Relaxed point defects in TaNBrCl (C2/m)

Each is one defect in a periodic cell, named by the atoms that it adds and removes. Nearby atoms may have rearranged, and its site needn't be the most stable one. Unless it was free, the lattice is the bulk crystal's, which may come from another functional.

Cl in place of one Ta atom (Br12Cl13N12Ta11, charge -1, atomic moments summing to 0.7 μB), loosely relaxed in r2SCAN+rVV10:
48
Lattice="2.6197 5.98 7.512 -2.6197 5.98 -7.512 -11.8719 0 -0.0734" pbc="T T T"
N -6.367 5.985 -7.14
Ta -12.429 5.929 -6.858
Br -3.125 5.938 -5.781
Cl -5.922 3.91 -4.632
Cl -11.926 5.906 -4.622
Cl -5.804 8.063 -4.627
Cl -8.793 6.872 -3.512
Cl -2.602 3.853 -2.803
Cl -2.62 8.067 -2.82
Br -11.39 8.087 -1.795
Br -11.359 3.842 -1.718
Cl -8.617 5.596 -1.678
Br -5.364 5.96 -1.686
Br -5.361 10.06 -1.584
Br -5.413 1.907 -1.508
Ta -7.93 1.92 -0.618
Ta -2.03 4.032 -0.588
Ta -2.051 7.934 -0.598
Ta -7.856 9.946 -0.605
N -9.636 5.884 -0.438
N -8.08 8.065 -0.406
N -2.171 5.978 -0.33
N -2.06 1.992 -0.161
N -2.105 9.96 -0.181
N -7.997 3.77 -0.089
N -9.788 1.918 0.244
N -3.816 7.982 0.242
N -9.738 9.963 0.228
N -3.79 3.968 0.262
Ta -9.786 8.029 0.323
Ta -9.77 3.824 0.528
Ta -4.095 5.978 0.537
Ta -3.793 2.004 0.687
Ta -3.872 9.949 0.658
Br -0.472 7.871 1.539
Br -0.462 4.133 1.589
Br -6.336 5.992 1.647
Br -6.417 9.89 1.677
Br -6.388 2.175 1.801
Cl -9.255 7.643 2.537
Cl -3.216 5.995 2.715
Cl -9.281 4.087 2.754
Cl -5.81 4.266 4.708
Cl -5.911 7.93 4.704
Cl 0.043 6.003 4.788
Br -8.721 5.942 5.893
Ta 0.645 5.964 7.005
N -5.4 5.971 7.452

Cl in place of one Ta atom (Br12Cl13N12Ta11, charge -3, atomic moments summing to 0.7 μB), loosely relaxed in r2SCAN+rVV10:
48
Lattice="2.6197 5.98 7.512 -2.6197 5.98 -7.512 -11.8719 0 -0.0734" pbc="T T T"
N -6.395 5.948 -7.254
Ta -12.393 6.02 -6.859
Br -3.145 5.931 -5.81
Cl -5.897 3.839 -4.777
Cl -5.963 7.942 -4.687
Cl -11.852 5.991 -4.629
Cl -8.519 5.418 -3.626
Cl -2.514 3.873 -2.776
Cl -2.553 7.962 -2.828
Cl -8.366 6.717 -2.057
Br -11.317 3.998 -1.662
Br -5.225 5.858 -1.726
Br -11.368 8.063 -1.675
Br -5.398 9.989 -1.685
Br -5.387 1.945 -1.619
Ta -7.974 2.088 -0.567
Ta -1.977 7.889 -0.596
Ta -8.025 9.98 -0.611
Ta -1.957 3.992 -0.539
N -2.082 5.949 -0.258
N -2.089 9.941 -0.263
N -2.08 1.958 -0.19
N -8.12 3.984 -0.241
N -8.134 8.051 -0.236
N -3.758 3.948 0.247
N -3.786 7.94 0.167
N -9.786 10.04 0.224
N -9.761 1.998 0.255
N -10.081 6.021 0.441
Ta -4.062 5.95 0.502
Ta -3.88 9.914 0.519
Ta -3.88 1.976 0.586
Ta -9.774 4.071 0.584
Ta -9.804 7.952 0.587
Br -6.407 9.767 1.536
Br -6.412 2.073 1.629
Br -6.308 5.984 1.601
Br -0.53 3.953 1.694
Br -0.547 7.967 1.669
Cl -3.22 5.975 2.717
Cl -9.203 3.976 2.836
Cl -9.216 8.071 2.828
Cl -5.946 4.144 4.674
Cl 0.05 5.988 4.722
Cl -5.897 7.905 4.712
Br -8.734 6.037 5.878
Ta 0.641 5.954 6.948
N -5.412 6.001 7.357

N in place of one Cl atom (Br12Cl11N13Ta12, charge -2), loosely relaxed in r2SCAN+rVV10:
48
Lattice="2.6197 5.98 7.512 -2.6197 5.98 -7.512 -11.8719 0 -0.0734" pbc="T T T"
N -6.433 5.98 -7.277
Ta -12.425 5.98 -6.978
Br -3.153 5.98 -5.869
Cl -11.863 5.981 -4.752
Cl -5.986 3.999 -4.713
Cl -5.987 7.961 -4.713
Cl -2.621 3.99 -2.806
Cl -2.621 7.969 -2.806
N -8.557 5.98 -2.665
Br -5.399 1.999 -1.665
Br -11.391 3.972 -1.741
Br -5.387 5.981 -1.687
Br -11.391 7.989 -1.741
Br -5.399 9.961 -1.664
Ta -7.955 5.98 -1.055
Ta -7.991 2.027 -0.648
Ta -2.004 4.012 -0.586
Ta -2.004 7.947 -0.586
Ta -7.991 9.934 -0.649
N -8.095 3.984 -0.395
N -8.095 7.977 -0.394
N -2.14 1.995 -0.249
N -2.113 5.98 -0.242
N -2.14 9.965 -0.249
N -9.827 5.98 0.138
N -9.767 1.993 0.176
N -9.766 9.968 0.177
N -3.8 3.998 0.253
N -3.8 7.962 0.254
Ta -9.813 4.071 0.478
Ta -9.813 7.89 0.479
Ta -3.926 2.002 0.574
Ta -3.926 9.958 0.574
Ta -3.938 5.98 0.664
Br -6.457 1.982 1.589
Br -0.519 3.945 1.637
Br -0.519 8.014 1.637
Br -6.456 9.977 1.588
Br -6.284 5.98 1.696
Cl -9.228 4.021 2.722
Cl -9.227 7.941 2.723
Cl -3.148 5.98 2.818
Cl -5.908 4.023 4.628
Cl -5.909 7.937 4.628
Cl 0.021 5.979 4.701
Br -8.758 5.98 5.809
Ta 0.602 5.98 6.928
N -5.452 5.98 7.2

N in place of one Cl atom (Br12Cl11N13Ta12, charge -1, atomic moments summing to 0.7 μB), loosely relaxed in r2SCAN+rVV10:
48
Lattice="2.6197 5.98 7.512 -2.6197 5.98 -7.512 -11.8719 0 -0.0734" pbc="T T T"
N -6.434 5.98 -7.285
Ta -12.448 5.98 -6.993
Br -3.139 5.98 -5.876
Cl -11.881 5.98 -4.773
Cl -5.987 4.007 -4.712
Cl -5.987 7.954 -4.713
Cl -2.622 4.001 -2.809
Cl -2.622 7.957 -2.809
N -8.547 5.987 -2.644
Br -5.398 2.008 -1.678
Br -11.373 3.985 -1.737
Br -5.403 5.98 -1.674
Br -11.374 7.975 -1.736
Br -5.398 9.952 -1.678
Ta -7.95 5.98 -0.914
Ta -7.976 2.005 -0.667
Ta -7.977 9.955 -0.668
Ta -2.018 4.008 -0.591
Ta -2.019 7.951 -0.591
N -8.078 4.004 -0.39
N -8.079 7.956 -0.39
N -2.142 1.994 -0.253
N -2.142 9.966 -0.252
N -2.119 5.98 -0.236
N -9.74 1.991 0.154
N -9.794 5.98 0.189
N -9.74 9.968 0.155
N -3.802 3.998 0.253
N -3.802 7.961 0.253
Ta -9.832 4.055 0.494
Ta -9.833 7.905 0.495
Ta -3.928 1.997 0.572
Ta -3.928 9.962 0.573
Ta -3.931 5.98 0.666
Br -6.467 1.998 1.586
Br -0.503 3.946 1.628
Br -0.505 8.012 1.629
Br -6.468 9.962 1.587
Br -6.321 5.98 1.682
Cl -9.245 3.988 2.72
Cl -9.245 7.972 2.72
Cl -3.179 5.98 2.826
Cl -5.908 4.022 4.617
Cl -5.908 7.937 4.617
Cl 0.016 5.979 4.69
Br -8.751 5.98 5.799
Ta 0.597 5.98 6.911
N -5.431 5.98 7.196

N in place of one Br atom (Br11Cl12N13Ta12, charge -2), loosely relaxed in r2SCAN+rVV10:
48
Lattice="2.6197 5.98 7.512 -2.6197 5.98 -7.512 -11.8719 0 -0.0734" pbc="T T T"
N -6.312 5.983 -7.215
Ta -12.942 5.983 -6.999
N -2.922 5.985 -6.655
Cl -12.173 5.983 -4.815
Cl -5.919 3.986 -4.692
Cl -5.92 7.98 -4.695
Cl -2.624 3.994 -2.811
Cl -8.541 5.983 -2.813
Cl -2.622 7.974 -2.809
Br -11.365 4.035 -1.701
Br -11.364 7.935 -1.702
Br -5.395 1.972 -1.611
Br -5.435 5.986 -1.626
Br -5.395 9.994 -1.609
Ta -8.002 1.898 -0.613
Ta -2.036 3.983 -0.589
Ta -7.988 5.983 -0.579
Ta -2.033 7.984 -0.588
Ta -8.002 10.068 -0.612
N -2.086 2.013 -0.236
N -8.086 3.985 -0.24
N -2.137 5.984 -0.246
N -8.086 7.98 -0.239
N -2.083 9.953 -0.23
N -9.804 1.976 0.165
N -3.807 3.991 0.235
N -9.757 5.983 0.248
N -3.806 7.977 0.236
N -9.804 9.99 0.166
Ta -9.86 3.955 0.539
Ta -9.859 8.01 0.54
Ta -3.855 1.931 0.582
Ta -3.911 5.983 0.587
Ta -3.854 10.03 0.585
Br -6.45 1.951 1.599
Br -0.533 4.014 1.643
Br -6.458 5.982 1.635
Br -0.531 7.949 1.646
Br -6.449 10.014 1.599
Cl -9.298 3.895 2.763
Cl -3.337 5.984 2.809
Cl -9.295 8.071 2.764
Cl -5.881 3.93 4.656
Cl -5.882 8.034 4.655
Cl 0.101 5.979 4.779
Br -8.654 5.982 5.497
Ta 0.936 5.984 7.044
N -5.43 5.983 7.162

N in place of one Br atom (Br11Cl12N13Ta12, charge -1, atomic moments summing to 0.7 μB), loosely relaxed in r2SCAN+rVV10:
48
Lattice="2.6197 5.98 7.512 -2.6197 5.98 -7.512 -11.8719 0 -0.0734" pbc="T T T"
N -6.356 5.983 -7.213
Ta -12.731 5.983 -6.989
N -2.809 5.985 -7.002
Cl -5.918 3.985 -4.68
Cl -12.347 5.985 -4.748
Cl -5.924 7.983 -4.674
Cl -2.636 3.979 -2.795
Cl -8.53 5.982 -2.82
Cl -2.636 7.984 -2.794
Br -11.364 4.017 -1.698
Br -11.363 7.946 -1.694
Br -5.395 1.976 -1.62
Br -5.42 5.982 -1.626
Br -5.393 9.991 -1.628
Ta -7.982 1.936 -0.616
Ta -2.038 3.989 -0.58
Ta -7.96 5.982 -0.595
Ta -2.037 7.979 -0.578
Ta -7.978 10.028 -0.611
N -2.12 2.008 -0.239
N -8.055 3.987 -0.244
N -2.132 5.983 -0.226
N -8.056 7.975 -0.24
N -2.123 9.96 -0.24
N -9.769 1.997 0.179
N -9.747 5.982 0.229
N -9.765 9.968 0.186
N -3.812 3.992 0.259
N -3.812 7.975 0.258
Ta -9.839 3.977 0.546
Ta -3.88 1.96 0.611
Ta -3.911 5.984 0.619
Ta -9.839 7.988 0.551
Ta -3.883 10.008 0.611
Br -6.464 1.944 1.632
Br -6.447 5.98 1.648
Br -6.466 10.025 1.641
Br -0.524 3.985 1.662
Br -0.524 7.984 1.659
Cl -9.283 3.929 2.773
Cl -3.323 5.984 2.836
Cl -9.281 8.031 2.777
Cl -5.879 3.93 4.66
Cl 0.074 5.988 4.715
Cl -5.885 8.031 4.658
Br -8.656 5.978 5.519
Ta 0.756 5.986 6.944
N -5.484 5.982 7.186

N in place of one Ta atom (Br12Cl12N13Ta11, charge +2), loosely relaxed in r2SCAN+rVV10:
48
Lattice="2.6197 5.98 7.512 -2.6197 5.98 -7.512 -11.8719 0 -0.0734" pbc="T T T"
N -6.423 6.014 -7.253
Ta -12.461 5.886 -6.967
Br -3.088 6.051 -5.877
Cl -11.853 5.872 -4.77
Cl -5.934 4.088 -4.67
Cl -6.049 7.897 -4.65
Cl -2.817 4.161 -2.747
Cl -2.642 7.863 -2.708
Cl -8.573 5.807 -2.578
Br -11.347 8.05 -1.848
Br -11.485 3.762 -1.681
Br -5.316 9.954 -1.681
Br -5.419 2.113 -1.629
Br -5.537 6.064 -1.222
N -8.882 5.205 -0.959
Ta -7.84 9.925 -0.8
Ta -7.932 1.903 -0.692
Ta -2.059 4.007 -0.611
N -8.407 4.072 -0.616
N -8.085 8.044 -0.632
Ta -1.91 8.033 -0.528
N -2.109 10.008 -0.25
N -2.175 2.038 -0.234
N -9.737 5.806 -0.191
N -1.97 5.983 -0.126
Ta -9.72 7.988 0.243
N -9.668 9.964 0.183
N -9.643 2.025 0.318
N -3.76 4.061 0.386
N -3.666 7.977 0.377
Ta -3.937 2.011 0.631
Ta -3.884 9.994 0.635
Ta -10.147 3.829 0.68
Ta -3.624 6.016 0.844
Br -6.394 6.118 0.976
Br -6.527 2.205 1.55
Br -6.429 9.969 1.516
Br -0.345 8.044 1.596
Br -0.559 3.891 1.807
Cl -9.007 7.647 2.415
Cl -9.118 4.233 2.645
Cl -3.154 6.042 3.044
Cl -5.838 4.211 4.529
Cl -5.928 7.924 4.614
Cl 0.056 6.049 4.707
Br -8.722 6.022 5.84
Ta 0.61 6.023 6.92
N -5.461 6.018 7.115

N in place of one Ta atom (Br12Cl12N13Ta11, charge +4), loosely relaxed in r2SCAN+rVV10:
48
Lattice="2.6197 5.98 7.512 -2.6197 5.98 -7.512 -11.8719 0 -0.0734" pbc="T T T"
N -6.396 6.049 -7.389
Ta -12.576 5.982 -7.01
Br -3.134 6.045 -6.003
Cl -6.01 4.194 -4.789
Cl -11.95 6.073 -4.834
Cl -5.865 7.993 -4.769
Cl -2.633 4.197 -2.878
Cl -2.796 7.903 -2.907
Cl -8.077 5.784 -2.225
Br -11.296 3.939 -1.815
Br -11.381 8.011 -1.712
Br -5.459 9.898 -1.704
Br -5.395 2.346 -1.644
N -8.768 6.562 -0.819
Ta -2.01 8.052 -0.815
Ta -7.809 1.821 -0.714
Ta -1.924 4.055 -0.729
Ta -7.948 9.949 -0.721
N -8.496 7.805 -0.617
N -2.131 2.07 -0.408
N -2.161 10.013 -0.429
N -1.864 6.064 -0.277
N -9.634 5.968 -0.074
Br -5.684 6.627 0.003
N -9.665 1.966 0.081
N -7.954 3.788 0.084
N -3.607 4.134 0.342
N -3.667 7.979 0.282
N -9.659 9.923 0.347
Ta -9.956 3.854 0.468
Ta -3.892 10.08 0.503
Ta -3.847 2.089 0.557
Ta -10.152 8.112 0.7
Ta -3.393 6.035 0.889
Br -6.864 4.709 1.106
Br -6.336 1.53 1.542
Br -6.487 9.753 1.467
Br -0.465 3.963 1.581
Br -0.567 8.199 1.748
Cl -9.058 7.609 2.595
Cl -9.459 3.926 2.712
Cl -3.109 6.04 3.119
Cl 0.026 6.075 4.548
Cl -5.932 3.951 4.59
Cl -5.8 7.99 4.623
Br -8.711 5.884 5.739
Ta 0.604 6.062 6.734
N -5.495 5.882 7.064

N in place of one Ta atom (Br12Cl12N13Ta11, charge -2), loosely relaxed in r2SCAN+rVV10:
48
Lattice="2.6197 5.98 7.512 -2.6197 5.98 -7.512 -11.8719 0 -0.0734" pbc="T T T"
N -6.397 6.008 -7.253
Ta -12.423 5.892 -6.964
Br -3.135 6.05 -5.841
Cl -5.928 3.982 -4.708
Cl -11.852 5.89 -4.73
Cl -6.036 8.013 -4.718
Cl -2.693 3.963 -2.877
Cl -2.515 8.068 -2.818
Cl -8.615 5.694 -2.651
Br -11.275 7.955 -1.76
Br -11.465 3.857 -1.699
Br -5.348 6.085 -1.685
Br -5.349 10.051 -1.669
Br -5.452 1.988 -1.627
Ta -2.089 4.062 -0.676
N -8.377 5.401 -0.746
Ta -7.886 9.953 -0.678
Ta -8.049 2.095 -0.599
N -8.339 4.039 -0.558
Ta -1.967 7.951 -0.579
N -7.974 8.058 -0.389
N -2.126 5.992 -0.328
N -2.132 2.036 -0.23
N -2.069 10.002 -0.223
N -9.564 5.801 -0.06
N -3.84 4.016 0.199
N -3.755 8.009 0.217
N -9.703 9.939 0.197
N -9.754 2.02 0.332
Ta -9.638 7.873 0.361
Ta -4.108 6.016 0.499
Ta -3.923 2.038 0.551
Ta -10.054 3.957 0.626
Ta -3.861 9.972 0.579
Br -6.517 2.124 1.583
Br -0.426 7.918 1.556
Br -6.4 10.035 1.584
Br -0.586 4.066 1.666
Br -6.32 5.963 1.651
Cl -9.155 7.81 2.621
Cl -3.211 6.035 2.692
Cl -9.29 4.123 2.779
Cl -5.854 4.091 4.622
Cl 0.058 6.035 4.72
Cl -5.95 7.895 4.675
Br -8.713 5.997 5.853
Ta 0.619 6.017 6.953
N -5.479 6.032 7.202

N in place of one Ta atom (Br12Cl12N13Ta11, charge -4), loosely relaxed in r2SCAN+rVV10:
48
Lattice="2.6197 5.98 7.512 -2.6197 5.98 -7.512 -11.8719 0 -0.0734" pbc="T T T"
N -6.404 5.982 -7.26
Ta -12.441 5.938 -6.957
Br -3.183 5.97 -5.831
Cl -5.94 3.929 -4.737
Cl -11.879 5.883 -4.711
Cl -6.001 8.014 -4.736
Cl -8.595 6.071 -3.092
Cl -2.645 3.941 -2.835
Cl -2.565 8.016 -2.837
Br -11.35 7.945 -1.774
Br -11.417 3.947 -1.67
Br -5.331 5.997 -1.686
Br -5.342 10.018 -1.684
Br -5.454 1.975 -1.605
Ta -2.012 4.032 -0.624
N -8.308 4.12 -0.6
N -8.349 5.415 -0.627
Ta -1.969 7.913 -0.599
Ta -7.958 9.97 -0.625
Ta -8.105 2.131 -0.466
N -7.982 8.059 -0.373
N -2.093 5.973 -0.311
N -2.117 2 -0.23
N -2.087 9.973 -0.246
N -9.573 5.852 -0.064
N -3.8 3.995 0.212
N -3.769 7.976 0.193
N -9.745 9.942 0.177
N -9.906 1.961 0.309
Ta -9.66 7.849 0.335
Ta -3.914 2.017 0.539
Ta -4.089 5.986 0.491
Ta -3.883 9.943 0.545
Ta -9.913 3.934 0.672
Br -6.49 2.156 1.615
Br -0.458 7.914 1.564
Br -6.402 10.045 1.571
Br -0.551 3.977 1.684
Br -6.263 6.011 1.687
Cl -9.18 7.838 2.635
Cl -3.141 5.999 2.678
Cl -9.175 4.175 2.839
Cl -5.86 4.104 4.637
Cl 0.017 6.01 4.711
Cl -5.995 7.973 4.752
Br -8.764 5.972 5.829
Ta 0.615 5.978 6.946
N -5.49 6.043 7.209

N in place of one Ta atom (Br12Cl12N13Ta11, charge +1, atomic moments summing to 0.8 μB), loosely relaxed in r2SCAN+rVV10:
48
Lattice="2.6197 5.98 7.512 -2.6197 5.98 -7.512 -11.8719 0 -0.0734" pbc="T T T"
N -6.398 6.014 -7.28
Ta -12.464 5.882 -6.964
Br -3.078 6.056 -5.876
Cl -11.845 5.881 -4.762
Cl -5.917 4.062 -4.691
Cl -6.023 7.934 -4.681
Cl -2.745 4.049 -2.832
Cl -2.574 7.973 -2.791
Cl -8.536 5.833 -2.498
Br -11.305 8.047 -1.808
Br -11.442 3.785 -1.67
Br -5.336 10.003 -1.684
Br -5.428 2.071 -1.644
Br -5.449 6.08 -1.41
N -8.843 5.226 -0.888
Ta -7.924 1.897 -0.668
Ta -2.074 4.029 -0.662
Ta -7.833 9.905 -0.744
N -8.387 4.083 -0.559
Ta -1.939 8.004 -0.579
N -8.055 8.039 -0.496
N -2.062 5.989 -0.254
N -2.131 2.034 -0.237
N -2.074 10.012 -0.247
N -9.705 5.821 -0.122
N -9.684 9.963 0.204
N -9.642 2.029 0.336
N -3.783 4.025 0.284
Ta -9.719 7.981 0.323
N -3.696 8.006 0.293
Ta -3.901 2.02 0.599
Ta -3.855 9.994 0.607
Ta -10.142 3.832 0.698
Ta -3.827 6.021 0.676
Br -6.362 5.992 1.351
Br -6.405 10.003 1.541
Br -6.509 2.17 1.554
Br -0.401 7.944 1.573
Br -0.592 3.992 1.757
Cl -9.126 7.767 2.532
Cl -9.179 4.203 2.704
Cl -3.273 6.037 2.889
Cl -5.846 4.131 4.579
Cl -5.933 7.94 4.639
Cl 0.062 6.044 4.69
Br -8.695 6.025 5.83
Ta 0.624 6.02 6.905
N -5.465 6.015 7.132

N in place of one Ta atom (Br12Cl12N13Ta11, charge +3, atomic moments summing to 0.7 μB), loosely relaxed in r2SCAN+rVV10:
48
Lattice="2.6197 5.98 7.512 -2.6197 5.98 -7.512 -11.8719 0 -0.0734" pbc="T T T"
N -6.332 6.02 -7.351
Ta -12.518 6.013 -6.876
Br -3.061 5.987 -5.849
Cl -6.04 4.028 -4.787
Cl -11.832 6.049 -4.711
Cl -5.838 8.086 -4.712
Cl -2.578 8.136 -2.966
Cl -2.418 3.901 -2.895
Cl -8.444 2.205 -2.704
Cl -8.352 5.792 -2.176
Br -5.198 6.007 -1.874
Br -11.202 3.906 -1.665
Br -5.489 10.081 -1.695
Br -5.363 2.096 -1.631
Br -11.318 8.02 -1.626
Ta -2.013 8.056 -0.782
Ta -1.914 4.001 -0.68
N -8.786 6.587 -0.697
Ta -7.933 9.979 -0.652
Ta -7.745 1.867 -0.564
N -8.451 7.804 -0.502
N -2.08 6.037 -0.4
N -2.054 10.005 -0.287
N -1.983 2.019 -0.233
N -3.779 8.045 0.029
N -3.677 3.985 0.138
N -9.632 6.015 0.112
N -7.854 3.912 0.248
Ta -3.922 6.021 0.212
N -9.565 2.032 0.303
N -9.636 9.951 0.439
Ta -3.875 10.012 0.496
Ta -3.778 2.036 0.599
Ta -9.916 3.929 0.629
Ta -10.155 8.135 0.792
Br -6.736 4.995 1.151
Br -6.486 9.618 1.491
Br -6.293 1.605 1.647
Br -0.473 4.192 1.633
Br -0.624 7.988 1.747
Cl -4.224 6.15 2.491
Cl -9.142 7.71 2.752
Cl -9.437 4.01 2.855
Cl 0.098 6.061 4.648
Cl -6 3.926 4.689
Br -8.611 5.997 5.857
Ta 0.672 6.022 6.846
N -5.471 5.924 7.139

N in place of one Ta atom (Br12Cl12N13Ta11, charge -1, atomic moments summing to 0.8 μB), loosely relaxed in r2SCAN+rVV10:
48
Lattice="2.6197 5.98 7.512 -2.6197 5.98 -7.512 -11.8719 0 -0.0734" pbc="T T T"
N -6.391 6.017 -7.26
Ta -12.436 5.874 -6.941
Br -3.103 6.068 -5.842
Cl -5.924 4.001 -4.701
Cl -11.84 5.881 -4.72
Cl -6.035 8.019 -4.719
Cl -2.672 3.952 -2.895
Cl -2.496 8.099 -2.822
Cl -8.544 5.775 -2.535
Br -11.262 8 -1.761
Br -11.433 3.832 -1.685
Br -5.325 6.09 -1.709
Br -5.353 10.061 -1.665
Br -5.462 2.011 -1.632
N -8.619 5.306 -0.817
Ta -2.092 4.069 -0.695
Ta -7.851 9.93 -0.687
Ta -8.007 1.999 -0.617
N -8.396 4.024 -0.563
Ta -1.962 7.962 -0.584
N -7.995 8.048 -0.408
N -2.121 5.998 -0.343
N -2.121 2.043 -0.232
N -2.06 10.013 -0.215
N -9.625 5.805 -0.056
N -3.834 4.02 0.181
N -3.748 8.02 0.214
N -9.688 9.938 0.226
N -9.71 2.011 0.365
Ta -9.66 7.915 0.375
Ta -4.097 6.024 0.489
Ta -3.907 2.044 0.552
Ta -3.848 9.98 0.586
Ta -10.093 3.887 0.674
Br -6.521 2.141 1.569
Br -6.338 5.954 1.603
Br -0.422 7.909 1.555
Br -6.403 10.032 1.584
Br -0.597 4.074 1.686
Cl -9.152 7.794 2.62
Cl -3.241 6.038 2.687
Cl -9.259 4.135 2.775
Cl -5.851 4.1 4.629
Cl 0.065 6.04 4.716
Cl -5.939 7.889 4.668
Br -8.694 5.995 5.868
Ta 0.624 6.024 6.943
N -5.477 6.026 7.188

N in place of one Ta atom (Br12Cl12N13Ta11, charge -3, atomic moments summing to 0.7 μB), loosely relaxed in r2SCAN+rVV10:
48
Lattice="2.6197 5.98 7.512 -2.6197 5.98 -7.512 -11.8719 0 -0.0734" pbc="T T T"
N -6.404 5.988 -7.262
Ta -12.432 5.932 -6.958
Br -3.157 5.987 -5.832
Cl -5.944 3.941 -4.729
Cl -11.867 5.896 -4.718
Cl -6.034 7.982 -4.715
Cl -8.617 5.856 -2.89
Cl -2.657 3.927 -2.839
Cl -2.546 8.019 -2.828
Br -11.323 7.952 -1.773
Br -11.434 3.94 -1.691
Br -5.331 6.009 -1.666
Br -5.343 10.027 -1.693
Br -5.452 1.971 -1.616
N -8.357 5.421 -0.703
Ta -7.929 9.97 -0.662
Ta -2.044 4.03 -0.631
N -8.309 4.082 -0.552
Ta -1.967 7.93 -0.591
Ta -8.086 2.112 -0.542
N -7.966 8.07 -0.396
N -2.112 5.976 -0.302
N -2.12 2.009 -0.214
N -2.084 9.978 -0.243
N -9.552 5.848 -0.054
N -3.817 3.991 0.216
N -3.768 7.988 0.197
N -9.727 9.957 0.173
N -9.846 1.993 0.304
Ta -9.636 7.882 0.337
Ta -4.081 5.995 0.494
Ta -3.924 2.013 0.555
Ta -9.984 3.968 0.643
Ta -3.885 9.95 0.557
Br -6.511 2.145 1.608
Br -0.437 7.919 1.561
Br -6.406 10.043 1.574
Br -0.568 4.009 1.695
Br -6.275 6.017 1.681
Cl -9.164 7.849 2.629
Cl -3.179 6.012 2.691
Cl -9.231 4.157 2.805
Cl -5.863 4.118 4.615
Cl 0.034 6.027 4.716
Cl -5.975 7.951 4.709
Br -8.748 5.995 5.834
Ta 0.618 5.989 6.949
N -5.477 6.049 7.206

Br in place of one N atom (Br13Cl12N11Ta12, charge +2), relaxed in r2SCAN+rVV10:
48
Lattice="2.6197 5.98 7.512 -2.6197 5.98 -7.512 -11.8719 0 -0.0734" pbc="T T T"
Ta -12.41 5.983 -6.935
Br -3.121 5.981 -6.028
Cl -5.948 4.242 -4.823
Cl -5.95 7.722 -4.82
Cl -11.859 5.982 -4.733
Cl -2.525 4.044 -2.756
Cl -8.498 5.98 -2.773
Cl -2.525 7.912 -2.757
Br -5.545 2.655 -1.709
Br -5.542 9.301 -1.709
Br -11.332 3.988 -1.643
Br -11.331 7.978 -1.645
Br -5.374 5.979 -1.503
Ta -7.965 2.012 -0.673
Ta -7.964 9.952 -0.672
Ta -1.89 4.006 -0.568
Ta -7.955 5.982 -0.559
Ta -1.889 7.945 -0.569
N -2.309 1.875 -0.366
N -2.308 10.088 -0.37
N -2.101 5.979 -0.279
N -8.071 3.998 -0.211
N -8.071 7.966 -0.214
N -9.73 1.986 0.202
N -9.729 9.978 0.201
N -9.742 5.982 0.305
N -3.664 4.026 0.399
N -3.661 7.933 0.398
Ta -4.008 2.191 0.575
Ta -9.82 3.977 0.636
Ta -9.819 7.987 0.635
Ta -4.004 9.769 0.57
Ta -3.888 5.98 0.712
Br -6.454 1.958 1.598
Br -6.453 10.003 1.597
Br -0.532 3.856 1.677
Br -6.385 5.983 1.689
Br -0.531 8.104 1.676
Cl -9.227 3.891 2.832
Cl -9.226 8.076 2.831
Cl -3.26 5.98 2.902
Cl 0.335 5.985 4.443
Cl -5.964 3.958 4.644
Cl -5.968 8.008 4.645
Br -8.653 5.982 5.728
Ta 0.837 5.98 6.659
Br -1.978 5.982 6.836
N -5.417 5.983 7.162

Br in place of one N atom (Br13Cl12N11Ta12, charge +3, atomic moments summing to 0.8 μB), loosely relaxed in r2SCAN+rVV10:
48
Lattice="2.6197 5.98 7.512 -2.6197 5.98 -7.512 -11.8719 0 -0.0734" pbc="T T T"
Ta -12.457 5.981 -6.913
Br -3.156 5.982 -6.065
Cl -5.97 4.298 -4.879
Cl -5.97 7.663 -4.877
Cl -11.895 5.982 -4.721
Cl -8.505 5.981 -2.752
Cl -2.492 4.082 -2.742
Cl -2.493 7.878 -2.742
Br -5.499 2.841 -1.7
Br -5.498 9.121 -1.701
Br -11.328 3.993 -1.626
Br -5.311 5.98 -1.561
Br -11.328 7.969 -1.626
Ta -8.009 2.007 -0.64
Ta -1.864 4.005 -0.556
Ta -1.864 7.949 -0.556
Ta -8.008 9.956 -0.64
Ta -8.001 5.981 -0.535
N -2.342 1.858 -0.418
N -2.342 10.105 -0.42
N -8.092 3.999 -0.188
N -2.084 5.98 -0.245
N -8.092 7.964 -0.189
N -9.753 1.989 0.215
N -9.753 9.974 0.215
N -9.762 5.981 0.34
Ta -4.02 2.186 0.528
N -3.638 4.021 0.455
N -3.637 7.939 0.454
Ta -4.019 9.775 0.526
Ta -9.838 3.977 0.675
Ta -9.838 7.986 0.675
Ta -3.812 5.98 0.807
Br -6.455 1.94 1.565
Br -6.454 10.021 1.564
Br -0.535 3.797 1.696
Br -6.338 5.981 1.657
Br -0.535 8.164 1.696
Cl -9.218 3.875 2.855
Cl -9.218 8.09 2.855
Cl -3.162 5.981 2.968
Cl 0.368 5.983 4.376
Cl -5.919 3.968 4.655
Cl -5.921 7.995 4.655
Br -8.648 5.981 5.714
Br -2.095 5.981 6.607
Ta 0.839 5.981 6.59
N -5.461 5.982 7.184
